Relaxed structures from a DFT study of the reaction MoO2Cl2 → MoO2Cl* + Cl* (dissociative adsorption) on bare Ru(0001)

They can include metastable forms and reference structures, such as a clean host or a free molecule. Learned potentials proposed many of the starting structures, and made any amorphous part.

A slab (Cl2MoO2Ru64), relaxed in r2SCAN+rVV10 with the first 32 atoms held:
69
Lattice="10.788 0 0 -5.394 9.3427 0 0 0 25" pbc="T T F"
Ru 0 1.557 6
Ru 2.697 1.557 6
Ru 5.394 1.557 6
Ru 8.091 1.557 6
Ru -1.348 3.893 6
Ru 1.349 3.893 6
Ru 4.046 3.893 6
Ru 6.743 3.893 6
Ru -2.697 6.229 6
Ru 0 6.229 6
Ru 2.697 6.229 6
Ru 5.394 6.229 6
Ru -4.045 8.564 6
Ru -1.348 8.564 6
Ru 1.349 8.564 6
Ru 4.046 8.564 6
Ru 1.349 0.779 8.126
Ru 4.045 0.779 8.126
Ru 6.743 0.779 8.126
Ru 9.44 0.779 8.126
Ru 0 3.114 8.126
Ru 2.697 3.114 8.126
Ru 5.394 3.114 8.126
Ru 8.091 3.114 8.126
Ru -1.348 5.45 8.126
Ru 1.349 5.45 8.126
Ru 4.046 5.45 8.126
Ru 6.743 5.45 8.126
Ru -2.697 7.786 8.126
Ru 0 7.786 8.126
Ru 2.697 7.786 8.126
Ru 5.394 7.786 8.126
Ru 1.346 3.867 10.208
Ru -0.026 6.242 10.206
Ru 2.707 6.238 10.238
Ru -1.356 8.578 10.25
Ru 2.703 1.547 10.25
Ru -0.008 1.565 10.265
Ru 5.395 1.56 10.262
Ru 8.091 1.559 10.253
Ru -1.355 3.892 10.273
Ru 4.049 3.896 10.277
Ru 6.741 3.895 10.253
Ru -2.699 6.221 10.265
Ru 5.378 6.225 10.266
Ru -4.052 8.564 10.272
Ru 1.35 8.57 10.278
Ru 4.033 8.556 10.268
Ru 1.305 5.429 12.212
Ru 1.343 0.744 12.29
Ru 4.048 0.784 12.293
Ru 6.736 0.815 12.304
Ru 9.451 0.793 12.299
Ru 0.023 3.133 12.325
Ru 2.686 3.081 12.322
Ru 5.418 3.096 12.303
Ru 8.069 3.104 12.307
Ru -1.323 5.465 12.325
Ru 6.758 5.459 12.299
Ru -2.732 7.804 12.289
Ru -0.037 7.798 12.32
Ru 5.432 7.811 12.305
Ru 4.128 5.393 12.396
Ru 2.687 7.889 12.396
Mo 2.443 6.074 14.305
Cl 1.485 3.534 14.487
O 4.082 5.368 14.451
Cl -0.25 6.521 14.476
O 2.633 7.848 14.453

A slab (Cl2MoO2Ru64), relaxed in r2SCAN+rVV10 with the first 32 atoms held:
69
Lattice="10.788 0 0 -5.394 9.3427 0 0 0 25" pbc="T T F"
Ru 0 1.557 6
Ru 2.697 1.557 6
Ru 5.394 1.557 6
Ru 8.091 1.557 6
Ru -1.348 3.893 6
Ru 1.349 3.893 6
Ru 4.046 3.893 6
Ru 6.743 3.893 6
Ru -2.697 6.229 6
Ru 0 6.229 6
Ru 2.697 6.229 6
Ru 5.394 6.229 6
Ru -4.045 8.564 6
Ru -1.348 8.564 6
Ru 1.349 8.564 6
Ru 4.046 8.564 6
Ru 1.349 0.779 8.126
Ru 4.045 0.779 8.126
Ru 6.743 0.779 8.126
Ru 9.44 0.779 8.126
Ru 0 3.114 8.126
Ru 2.697 3.114 8.126
Ru 5.394 3.114 8.126
Ru 8.091 3.114 8.126
Ru -1.348 5.45 8.126
Ru 1.349 5.45 8.126
Ru 4.046 5.45 8.126
Ru 6.743 5.45 8.126
Ru -2.697 7.786 8.126
Ru 0 7.786 8.126
Ru 2.697 7.786 8.126
Ru 5.394 7.786 8.126
Ru 1.346 3.851 10.186
Ru -0.026 6.248 10.235
Ru 2.72 6.25 10.235
Ru -0.004 1.563 10.272
Ru 2.698 1.561 10.272
Ru 5.391 1.555 10.255
Ru 8.09 1.554 10.255
Ru -1.348 3.897 10.254
Ru 4.041 3.896 10.255
Ru 6.74 3.901 10.251
Ru -2.7 6.233 10.264
Ru 5.392 6.232 10.264
Ru -4.048 8.566 10.275
Ru -1.351 8.574 10.251
Ru 1.346 8.568 10.273
Ru 4.043 8.573 10.251
Ru 1.345 5.464 12.176
Ru 1.345 0.76 12.304
Ru 4.036 0.796 12.302
Ru 6.739 0.822 12.299
Ru 9.445 0.795 12.301
Ru -0.019 3.145 12.328
Ru 2.71 3.142 12.328
Ru 5.421 3.096 12.294
Ru 8.057 3.094 12.293
Ru -1.387 5.41 12.332
Ru 4.076 5.41 12.331
Ru 6.74 5.462 12.294
Ru -2.723 7.81 12.301
Ru 5.415 7.809 12.3
Ru -0.062 7.82 12.4
Ru 2.752 7.824 12.398
Mo 1.342 6.583 14.343
Cl -0.386 4.52 14.485
Cl 3.076 4.527 14.483
O -0.071 7.669 14.468
O 2.756 7.667 14.469

A slab (Cl2MoO2Ru64), relaxed in r2SCAN+rVV10 with the first 32 atoms held:
69
Lattice="10.788 0 0 -5.394 9.3427 0 0 0 25" pbc="T T F"
Ru 0 1.557 6
Ru 2.697 1.557 6
Ru 5.394 1.557 6
Ru 8.091 1.557 6
Ru -1.348 3.893 6
Ru 1.349 3.893 6
Ru 4.046 3.893 6
Ru 6.743 3.893 6
Ru -2.697 6.229 6
Ru 0 6.229 6
Ru 2.697 6.229 6
Ru 5.394 6.229 6
Ru -4.045 8.564 6
Ru -1.348 8.564 6
Ru 1.349 8.564 6
Ru 4.046 8.564 6
Ru 1.349 0.779 8.126
Ru 4.045 0.779 8.126
Ru 6.743 0.779 8.126
Ru 9.44 0.779 8.126
Ru 0 3.114 8.126
Ru 2.697 3.114 8.126
Ru 5.394 3.114 8.126
Ru 8.091 3.114 8.126
Ru -1.348 5.45 8.126
Ru 1.349 5.45 8.126
Ru 4.046 5.45 8.126
Ru 6.743 5.45 8.126
Ru -2.697 7.786 8.126
Ru 0 7.786 8.126
Ru 2.697 7.786 8.126
Ru 5.394 7.786 8.126
Ru 5.39 1.553 10.247
Ru 6.74 3.893 10.238
Ru -2.699 6.228 10.237
Ru 2.707 6.233 10.204
Ru 4.047 8.577 10.249
Ru -0.006 1.557 10.258
Ru 2.694 1.559 10.26
Ru 8.081 1.556 10.261
Ru -1.346 3.886 10.259
Ru 1.338 3.91 10.263
Ru 4.044 3.893 10.25
Ru 0.003 6.221 10.277
Ru 5.397 6.218 10.259
Ru -4.044 8.567 10.262
Ru -1.349 8.558 10.263
Ru 1.347 8.563 10.274
Ru 1.345 0.781 12.3
Ru 4.025 0.807 12.293
Ru 6.742 0.801 12.295
Ru 9.431 0.79 12.295
Ru -0.001 3.087 12.316
Ru 2.688 3.085 12.295
Ru 5.388 3.101 12.293
Ru 8.066 3.079 12.294
Ru 4.042 5.436 12.306
Ru 6.715 5.462 12.284
Ru -2.745 7.805 12.293
Ru 2.719 7.803 12.303
Ru 5.422 7.804 12.284
Ru -1.455 5.383 12.351
Ru 1.361 5.432 12.411
Ru -0.017 7.853 12.371
O -1.846 5.457 14.348
Cl 2.85 6.273 14.261
Mo -0.064 5.649 14.54
Cl 0.023 8.005 14.849
O 0.53 4.439 15.561

A slab (Cl2MoO2Ru64), relaxed in r2SCAN+rVV10 with the first 32 atoms held:
69
Lattice="10.788 0 0 -5.394 9.3427 0 0 0 25" pbc="T T F"
Ru 0 1.557 6
Ru 2.697 1.557 6
Ru 5.394 1.557 6
Ru 8.091 1.557 6
Ru -1.348 3.893 6
Ru 1.348 3.893 6
Ru 4.045 3.893 6
Ru 6.743 3.893 6
Ru -2.697 6.228 6
Ru 0 6.228 6
Ru 2.697 6.228 6
Ru 5.394 6.228 6
Ru -4.045 8.564 6
Ru -1.348 8.564 6
Ru 1.348 8.564 6
Ru 4.045 8.564 6
Ru 1.348 0.779 8.126
Ru 4.045 0.779 8.126
Ru 6.743 0.779 8.126
Ru 9.44 0.779 8.126
Ru 0 3.114 8.126
Ru 2.697 3.114 8.126
Ru 5.394 3.114 8.126
Ru 8.091 3.114 8.126
Ru -1.348 5.45 8.126
Ru 1.348 5.45 8.126
Ru 4.045 5.45 8.126
Ru 6.743 5.45 8.126
Ru -2.697 7.786 8.126
Ru 0 7.786 8.126
Ru 2.697 7.786 8.126
Ru 5.394 7.786 8.126
Ru 1.347 3.866 10.204
Ru -0.016 6.238 10.236
Ru 2.72 6.243 10.204
Ru -0.01 1.548 10.251
Ru 2.702 1.564 10.266
Ru 5.391 1.559 10.254
Ru 8.086 1.56 10.263
Ru -1.356 3.896 10.278
Ru 4.048 3.892 10.274
Ru 6.74 3.895 10.254
Ru -2.686 6.226 10.268
Ru 5.391 6.221 10.265
Ru -4.043 8.563 10.272
Ru -1.341 8.556 10.268
Ru 1.342 8.569 10.278
Ru 4.048 8.577 10.251
Ru 1.379 5.433 12.203
Ru 1.347 0.743 12.291
Ru 4.029 0.794 12.299
Ru 6.743 0.815 12.304
Ru 9.432 0.783 12.294
Ru 0.006 3.083 12.319
Ru 2.666 3.136 12.327
Ru 5.41 3.106 12.308
Ru 8.06 3.096 12.304
Ru 4.012 5.466 12.327
Ru 6.721 5.457 12.299
Ru -2.739 7.81 12.306
Ru 2.727 7.797 12.32
Ru 5.424 7.805 12.291
Ru -1.434 5.394 12.398
Ru 0.005 7.888 12.398
Mo 0.271 6.074 14.306
Cl 1.224 3.52 14.485
O -1.365 5.362 14.454
Cl 2.957 6.526 14.487
O 0.067 7.847 14.454

A slab (Cl2MoO2Ru64), relaxed in r2SCAN+rVV10 with the first 32 atoms held:
69
Lattice="10.788 0 0 -5.394 9.3427 0 0 0 25" pbc="T T F"
Ru 0 1.557 6
Ru 2.697 1.557 6
Ru 5.394 1.557 6
Ru 8.091 1.557 6
Ru -1.348 3.893 6
Ru 1.349 3.893 6
Ru 4.046 3.893 6
Ru 6.743 3.893 6
Ru -2.697 6.229 6
Ru 0 6.229 6
Ru 2.697 6.229 6
Ru 5.394 6.229 6
Ru -4.045 8.564 6
Ru -1.348 8.564 6
Ru 1.349 8.564 6
Ru 4.046 8.564 6
Ru 1.349 0.779 8.126
Ru 4.045 0.779 8.126
Ru 6.743 0.779 8.126
Ru 9.44 0.779 8.126
Ru 0 3.114 8.126
Ru 2.697 3.114 8.126
Ru 5.394 3.114 8.126
Ru 8.091 3.114 8.126
Ru -1.348 5.45 8.126
Ru 1.349 5.45 8.126
Ru 4.046 5.45 8.126
Ru 6.743 5.45 8.126
Ru -2.697 7.786 8.126
Ru 0 7.786 8.126
Ru 2.697 7.786 8.126
Ru 5.394 7.786 8.126
Ru -0.003 1.554 10.25
Ru -0.01 6.233 10.229
Ru 2.695 6.228 10.236
Ru 5.397 6.232 10.23
Ru 2.695 1.561 10.257
Ru 5.39 1.567 10.257
Ru 8.088 1.557 10.253
Ru -1.359 3.89 10.268
Ru 1.351 3.892 10.265
Ru 4.044 3.899 10.253
Ru 6.736 3.889 10.259
Ru -2.695 6.227 10.258
Ru -4.053 8.569 10.261
Ru -1.347 8.573 10.263
Ru 1.345 8.574 10.265
Ru 4.046 8.56 10.251
Ru 4.036 0.745 12.296
Ru 1.34 0.756 12.297
Ru 6.753 0.768 12.296
Ru 9.432 0.771 12.303
Ru -0.028 3.079 12.287
Ru 8.103 3.105 12.296
Ru -1.36 5.448 12.32
Ru 1.322 5.473 12.304
Ru 4.048 5.506 12.33
Ru 6.753 5.473 12.293
Ru -2.736 7.812 12.291
Ru -0.005 7.802 12.328
Ru 2.732 7.799 12.293
Ru 5.386 7.769 12.304
Ru 2.621 3.075 12.353
Ru 5.459 3.083 12.364
Cl -0.017 6.231 14.236
O 2.602 3.143 14.418
O 5.465 3.185 14.434
Mo 4.02 4.22 14.444
Cl 3.961 5.813 16.056

A slab (Cl2MoO2Ru64), relaxed in r2SCAN+rVV10 with the first 32 atoms held:
69
Lattice="10.788 0 0 -5.394 9.3427 0 0 0 25" pbc="T T F"
Ru 0 1.557 6
Ru 2.697 1.557 6
Ru 5.394 1.557 6
Ru 8.091 1.557 6
Ru -1.348 3.893 6
Ru 1.349 3.893 6
Ru 4.046 3.893 6
Ru 6.743 3.893 6
Ru -2.697 6.229 6
Ru 0 6.229 6
Ru 2.697 6.229 6
Ru 5.394 6.229 6
Ru -4.045 8.564 6
Ru -1.348 8.564 6
Ru 1.349 8.564 6
Ru 4.046 8.564 6
Ru 1.349 0.779 8.126
Ru 4.045 0.779 8.126
Ru 6.743 0.779 8.126
Ru 9.44 0.779 8.126
Ru 0 3.114 8.126
Ru 2.697 3.114 8.126
Ru 5.394 3.114 8.126
Ru 8.091 3.114 8.126
Ru -1.348 5.45 8.126
Ru 1.349 5.45 8.126
Ru 4.046 5.45 8.126
Ru 6.743 5.45 8.126
Ru -2.697 7.786 8.126
Ru 0 7.786 8.126
Ru 2.697 7.786 8.126
Ru 5.394 7.786 8.126
Ru 8.091 1.551 10.247
Ru -0.015 6.231 10.247
Ru 2.699 6.229 10.232
Ru 5.393 6.233 10.227
Ru -0.006 1.558 10.255
Ru 2.698 1.565 10.262
Ru 5.391 1.561 10.257
Ru -1.348 3.891 10.263
Ru 1.347 3.884 10.269
Ru 4.04 3.901 10.256
Ru 6.738 3.892 10.259
Ru -2.69 6.234 10.252
Ru -4.051 8.563 10.263
Ru -1.359 8.572 10.259
Ru 1.349 8.571 10.258
Ru 4.051 8.563 10.254
Ru 4.033 0.742 12.296
Ru 1.339 0.753 12.298
Ru 6.755 0.785 12.292
Ru 9.444 0.783 12.302
Ru -0.035 3.104 12.298
Ru 8.114 3.118 12.294
Ru -1.387 5.426 12.293
Ru 1.32 5.474 12.301
Ru 4.07 5.484 12.334
Ru 6.767 5.474 12.293
Ru -2.718 7.796 12.298
Ru -0.004 7.794 12.311
Ru 2.7 7.772 12.321
Ru 5.395 7.772 12.302
Ru 2.625 3.076 12.362
Ru 5.469 3.075 12.355
Cl 1.297 7.029 14.239
O 5.501 3.088 14.418
O 2.635 3.152 14.434
Mo 4.09 4.174 14.445
Cl 4.195 5.745 16.078

A slab (Cl2MoO2Ru64), relaxed in r2SCAN+rVV10 with the first 32 atoms held:
69
Lattice="10.788 0 0 -5.394 9.3427 0 0 0 25" pbc="T T F"
Ru 0 1.557 6
Ru 2.697 1.557 6
Ru 5.394 1.557 6
Ru 8.091 1.557 6
Ru -1.348 3.893 6
Ru 1.349 3.893 6
Ru 4.046 3.893 6
Ru 6.743 3.893 6
Ru -2.697 6.229 6
Ru 0 6.229 6
Ru 2.697 6.229 6
Ru 5.394 6.229 6
Ru -4.045 8.564 6
Ru -1.348 8.564 6
Ru 1.349 8.564 6
Ru 4.046 8.564 6
Ru 1.349 0.779 8.126
Ru 4.045 0.779 8.126
Ru 6.743 0.779 8.126
Ru 9.44 0.779 8.126
Ru 0 3.114 8.126
Ru 2.697 3.114 8.126
Ru 5.394 3.114 8.126
Ru 8.091 3.114 8.126
Ru -1.348 5.45 8.126
Ru 1.349 5.45 8.126
Ru 4.046 5.45 8.126
Ru 6.743 5.45 8.126
Ru -2.697 7.786 8.126
Ru 0 7.786 8.126
Ru 2.697 7.786 8.126
Ru 5.394 7.786 8.126
Ru 2.696 1.549 10.25
Ru 8.084 1.558 10.249
Ru -1.348 3.895 10.228
Ru 1.349 3.886 10.237
Ru 6.738 3.891 10.249
Ru -0.008 6.236 10.237
Ru -1.357 8.571 10.249
Ru 0 1.561 10.263
Ru 5.392 1.559 10.259
Ru 4.045 3.894 10.263
Ru -2.697 6.231 10.263
Ru 2.688 6.227 10.258
Ru 5.385 6.228 10.261
Ru -4.049 8.566 10.261
Ru 1.346 8.568 10.264
Ru 4.039 8.561 10.261
Ru 1.347 0.77 12.299
Ru 4.048 0.784 12.299
Ru 6.712 0.794 12.294
Ru 9.459 0.767 12.287
Ru 0.009 3.133 12.329
Ru 2.694 3.079 12.292
Ru 5.388 3.088 12.293
Ru 8.083 3.112 12.321
Ru 1.336 5.446 12.328
Ru -1.331 5.454 12.327
Ru 6.739 5.479 12.287
Ru -2.709 7.795 12.299
Ru -0.035 7.807 12.293
Ru 5.439 7.815 12.295
Ru 4.112 5.403 12.353
Ru 2.687 7.874 12.353
Cl -1.394 3.873 14.226
O 4.104 5.388 14.421
Mo 2.474 6.103 14.445
O 2.656 7.874 14.42
Cl 1.138 5.328 16.102

A slab (Cl2MoO2Ru64), relaxed in r2SCAN+rVV10 with the first 32 atoms held:
69
Lattice="10.788 0 0 -5.394 9.3427 0 0 0 25" pbc="T T F"
Ru 0 1.557 6
Ru 2.697 1.557 6
Ru 5.394 1.557 6
Ru 8.091 1.557 6
Ru -1.348 3.893 6
Ru 1.348 3.893 6
Ru 4.045 3.893 6
Ru 6.743 3.893 6
Ru -2.697 6.228 6
Ru 0 6.228 6
Ru 2.697 6.228 6
Ru 5.394 6.228 6
Ru -4.045 8.564 6
Ru -1.348 8.564 6
Ru 1.348 8.564 6
Ru 4.045 8.564 6
Ru 1.348 0.779 8.126
Ru 4.045 0.779 8.126
Ru 6.743 0.779 8.126
Ru 9.44 0.779 8.126
Ru 0 3.114 8.126
Ru 2.697 3.114 8.126
Ru 5.394 3.114 8.126
Ru 8.091 3.114 8.126
Ru -1.348 5.45 8.126
Ru 1.348 5.45 8.126
Ru 4.045 5.45 8.126
Ru 6.743 5.45 8.126
Ru -2.697 7.786 8.126
Ru 0 7.786 8.126
Ru 2.697 7.786 8.126
Ru 5.394 7.786 8.126
Ru 0.001 1.558 10.233
Ru 5.396 1.557 10.247
Ru -1.356 3.892 10.241
Ru -2.71 6.232 10.245
Ru 2.697 1.559 10.261
Ru 8.091 1.562 10.256
Ru 1.339 3.892 10.255
Ru 4.039 3.893 10.255
Ru 6.74 3.892 10.261
Ru 0.005 6.228 10.261
Ru 2.691 6.23 10.255
Ru 5.391 6.231 10.261
Ru -4.055 8.563 10.254
Ru -1.349 8.573 10.257
Ru 1.355 8.571 10.254
Ru 4.04 8.565 10.263
Ru 1.33 0.758 12.292
Ru 4.061 0.793 12.289
Ru 6.754 0.797 12.301
Ru 9.447 0.793 12.305
Ru -0.046 3.081 12.341
Ru 5.418 3.121 12.296
Ru 8.093 3.1 12.305
Ru 6.706 5.429 12.296
Ru -1.385 5.465 12.305
Ru 4.084 5.477 12.294
Ru -2.699 7.792 12.307
Ru -0.018 7.802 12.308
Ru 2.721 7.807 12.298
Ru 5.371 7.788 12.298
Ru 2.76 3.065 12.352
Ru 1.366 5.518 12.355
Cl -1.39 7.032 14.229
O 2.685 2.953 14.422
Mo 1.085 3.728 14.446
O 1.368 5.485 14.411
Cl -0.314 3.02 16.082

A slab (Cl2MoO2Ru64), relaxed in r2SCAN+rVV10 with the first 32 atoms held:
69
Lattice="10.788 0 0 -5.394 9.3427 0 0 0 22.5" pbc="T T F"
Ru 0 1.557 6
Ru 2.697 1.557 6
Ru 5.394 1.557 6
Ru 8.091 1.557 6
Ru -1.348 3.893 6
Ru 1.349 3.893 6
Ru 4.046 3.893 6
Ru 6.743 3.893 6
Ru -2.697 6.229 6
Ru 0 6.229 6
Ru 2.697 6.229 6
Ru 5.394 6.229 6
Ru -4.045 8.564 6
Ru -1.348 8.564 6
Ru 1.349 8.564 6
Ru 4.046 8.564 6
Ru 1.349 0.779 8.126
Ru 4.045 0.779 8.126
Ru 6.743 0.779 8.126
Ru 9.44 0.779 8.126
Ru 0 3.114 8.126
Ru 2.697 3.114 8.126
Ru 5.394 3.114 8.126
Ru 8.091 3.114 8.126
Ru -1.348 5.45 8.126
Ru 1.349 5.45 8.126
Ru 4.046 5.45 8.126
Ru 6.743 5.45 8.126
Ru -2.697 7.786 8.126
Ru 0 7.786 8.126
Ru 2.697 7.786 8.126
Ru 5.394 7.786 8.126
Ru 1.346 3.867 10.208
Ru -0.026 6.242 10.206
Ru 2.707 6.238 10.238
Ru -1.356 8.578 10.25
Ru 2.703 1.547 10.25
Ru -0.008 1.565 10.265
Ru 5.395 1.56 10.262
Ru 8.091 1.559 10.253
Ru -1.355 3.892 10.273
Ru 4.049 3.896 10.277
Ru 6.741 3.895 10.253
Ru -2.699 6.221 10.265
Ru 5.378 6.225 10.266
Ru -4.052 8.564 10.272
Ru 1.35 8.57 10.278
Ru 4.033 8.556 10.268
Ru 1.305 5.429 12.212
Ru 1.343 0.744 12.29
Ru 4.048 0.784 12.293
Ru 6.736 0.815 12.304
Ru 9.451 0.793 12.299
Ru 0.023 3.133 12.325
Ru 2.686 3.081 12.322
Ru 5.418 3.096 12.303
Ru 8.069 3.104 12.307
Ru -1.323 5.465 12.325
Ru 6.758 5.459 12.299
Ru -2.732 7.804 12.289
Ru -0.037 7.798 12.32
Ru 5.432 7.811 12.305
Ru 4.128 5.393 12.396
Ru 2.687 7.889 12.396
Mo 2.443 6.074 14.305
Cl 1.485 3.534 14.487
O 4.082 5.368 14.451
Cl -0.25 6.521 14.476
O 2.633 7.848 14.453

A slab (Cl2MoO2Ru64), relaxed in r2SCAN+rVV10 with the first 32 atoms held:
69
Lattice="10.788 0 0 -5.394 9.3427 0 0 0 22.5" pbc="T T F"
Ru 0 1.557 6
Ru 2.697 1.557 6
Ru 5.394 1.557 6
Ru 8.091 1.557 6
Ru -1.348 3.893 6
Ru 1.349 3.893 6
Ru 4.046 3.893 6
Ru 6.743 3.893 6
Ru -2.697 6.229 6
Ru 0 6.229 6
Ru 2.697 6.229 6
Ru 5.394 6.229 6
Ru -4.045 8.564 6
Ru -1.348 8.564 6
Ru 1.349 8.564 6
Ru 4.046 8.564 6
Ru 1.349 0.779 8.126
Ru 4.045 0.779 8.126
Ru 6.743 0.779 8.126
Ru 9.44 0.779 8.126
Ru 0 3.114 8.126
Ru 2.697 3.114 8.126
Ru 5.394 3.114 8.126
Ru 8.091 3.114 8.126
Ru -1.348 5.45 8.126
Ru 1.349 5.45 8.126
Ru 4.046 5.45 8.126
Ru 6.743 5.45 8.126
Ru -2.697 7.786 8.126
Ru 0 7.786 8.126
Ru 2.697 7.786 8.126
Ru 5.394 7.786 8.126
Ru 1.346 3.851 10.186
Ru -0.026 6.248 10.235
Ru 2.72 6.25 10.235
Ru -0.004 1.563 10.272
Ru 2.698 1.561 10.272
Ru 5.391 1.555 10.255
Ru 8.09 1.554 10.255
Ru -1.348 3.897 10.254
Ru 4.041 3.896 10.255
Ru 6.74 3.901 10.251
Ru -2.7 6.233 10.264
Ru 5.392 6.232 10.264
Ru -4.048 8.566 10.275
Ru -1.351 8.574 10.251
Ru 1.346 8.568 10.273
Ru 4.043 8.573 10.251
Ru 1.345 5.464 12.176
Ru 1.345 0.76 12.304
Ru 4.036 0.796 12.302
Ru 6.739 0.822 12.299
Ru 9.445 0.795 12.301
Ru -0.019 3.145 12.328
Ru 2.71 3.142 12.328
Ru 5.421 3.096 12.294
Ru 8.057 3.094 12.293
Ru -1.387 5.41 12.332
Ru 4.076 5.41 12.331
Ru 6.74 5.462 12.294
Ru -2.723 7.81 12.301
Ru 5.415 7.809 12.3
Ru -0.062 7.82 12.4
Ru 2.752 7.824 12.398
Mo 1.342 6.583 14.343
Cl -0.386 4.52 14.485
Cl 3.077 4.527 14.483
O -0.071 7.669 14.468
O 2.756 7.667 14.469

A slab (Cl2MoO2Ru64), relaxed in r2SCAN+rVV10 with the first 32 atoms held:
69
Lattice="10.788 0 0 -5.394 9.3427 0 0 0 22.5" pbc="T T F"
Ru 0 1.557 6
Ru 2.697 1.557 6
Ru 5.394 1.557 6
Ru 8.091 1.557 6
Ru -1.348 3.893 6
Ru 1.349 3.893 6
Ru 4.046 3.893 6
Ru 6.743 3.893 6
Ru -2.697 6.229 6
Ru 0 6.229 6
Ru 2.697 6.229 6
Ru 5.394 6.229 6
Ru -4.045 8.564 6
Ru -1.348 8.564 6
Ru 1.349 8.564 6
Ru 4.046 8.564 6
Ru 1.349 0.779 8.126
Ru 4.045 0.779 8.126
Ru 6.743 0.779 8.126
Ru 9.44 0.779 8.126
Ru 0 3.114 8.126
Ru 2.697 3.114 8.126
Ru 5.394 3.114 8.126
Ru 8.091 3.114 8.126
Ru -1.348 5.45 8.126
Ru 1.349 5.45 8.126
Ru 4.046 5.45 8.126
Ru 6.743 5.45 8.126
Ru -2.697 7.786 8.126
Ru 0 7.786 8.126
Ru 2.697 7.786 8.126
Ru 5.394 7.786 8.126
Ru 5.39 1.553 10.247
Ru 6.74 3.893 10.238
Ru -2.699 6.228 10.237
Ru 2.707 6.233 10.204
Ru 4.047 8.577 10.249
Ru -0.006 1.557 10.258
Ru 2.694 1.559 10.26
Ru 8.081 1.556 10.261
Ru -1.346 3.886 10.259
Ru 1.338 3.91 10.263
Ru 4.044 3.893 10.25
Ru 0.003 6.221 10.277
Ru 5.397 6.218 10.259
Ru -4.044 8.567 10.262
Ru -1.349 8.558 10.263
Ru 1.347 8.563 10.274
Ru 1.345 0.781 12.3
Ru 4.025 0.808 12.293
Ru 6.742 0.801 12.295
Ru 9.431 0.79 12.295
Ru -0.001 3.086 12.316
Ru 2.689 3.086 12.295
Ru 5.388 3.101 12.293
Ru 8.066 3.079 12.294
Ru 4.042 5.436 12.306
Ru 6.715 5.462 12.284
Ru -2.745 7.805 12.293
Ru 2.719 7.803 12.303
Ru 5.422 7.804 12.284
Ru -1.455 5.384 12.352
Ru 1.361 5.431 12.41
Ru -0.017 7.853 12.371
O -1.844 5.46 14.349
Cl 2.849 6.275 14.263
Mo -0.062 5.651 14.54
Cl 0.024 8.008 14.848
O 0.533 4.44 15.559

A slab (Cl2MoO2Ru64), relaxed in r2SCAN+rVV10 with the first 32 atoms held:
69
Lattice="10.788 0 0 -5.394 9.3427 0 0 0 22.5" pbc="T T F"
Ru 0 1.557 6
Ru 2.697 1.557 6
Ru 5.394 1.557 6
Ru 8.091 1.557 6
Ru -1.348 3.893 6
Ru 1.348 3.893 6
Ru 4.045 3.893 6
Ru 6.743 3.893 6
Ru -2.697 6.228 6
Ru 0 6.228 6
Ru 2.697 6.228 6
Ru 5.394 6.228 6
Ru -4.045 8.564 6
Ru -1.348 8.564 6
Ru 1.348 8.564 6
Ru 4.045 8.564 6
Ru 1.348 0.779 8.126
Ru 4.045 0.779 8.126
Ru 6.743 0.779 8.126
Ru 9.44 0.779 8.126
Ru 0 3.114 8.126
Ru 2.697 3.114 8.126
Ru 5.394 3.114 8.126
Ru 8.091 3.114 8.126
Ru -1.348 5.45 8.126
Ru 1.348 5.45 8.126
Ru 4.045 5.45 8.126
Ru 6.743 5.45 8.126
Ru -2.697 7.786 8.126
Ru 0 7.786 8.126
Ru 2.697 7.786 8.126
Ru 5.394 7.786 8.126
Ru 1.347 3.866 10.204
Ru -0.016 6.238 10.236
Ru 2.72 6.243 10.204
Ru -0.01 1.548 10.251
Ru 2.702 1.564 10.266
Ru 5.391 1.559 10.254
Ru 8.086 1.56 10.263
Ru -1.356 3.896 10.278
Ru 4.048 3.892 10.274
Ru 6.74 3.895 10.254
Ru -2.686 6.226 10.268
Ru 5.391 6.221 10.265
Ru -4.043 8.563 10.272
Ru -1.341 8.556 10.268
Ru 1.342 8.569 10.278
Ru 4.048 8.577 10.251
Ru 1.379 5.433 12.203
Ru 1.347 0.743 12.291
Ru 4.029 0.794 12.299
Ru 6.743 0.815 12.304
Ru 9.432 0.783 12.294
Ru 0.006 3.083 12.319
Ru 2.667 3.136 12.327
Ru 5.41 3.106 12.308
Ru 8.06 3.096 12.304
Ru 4.012 5.466 12.327
Ru 6.721 5.457 12.299
Ru -2.739 7.81 12.306
Ru 2.727 7.797 12.32
Ru 5.424 7.805 12.291
Ru -1.434 5.394 12.398
Ru 0.005 7.888 12.398
Mo 0.271 6.074 14.306
Cl 1.224 3.52 14.485
O -1.365 5.362 14.454
Cl 2.957 6.526 14.487
O 0.067 7.847 14.454
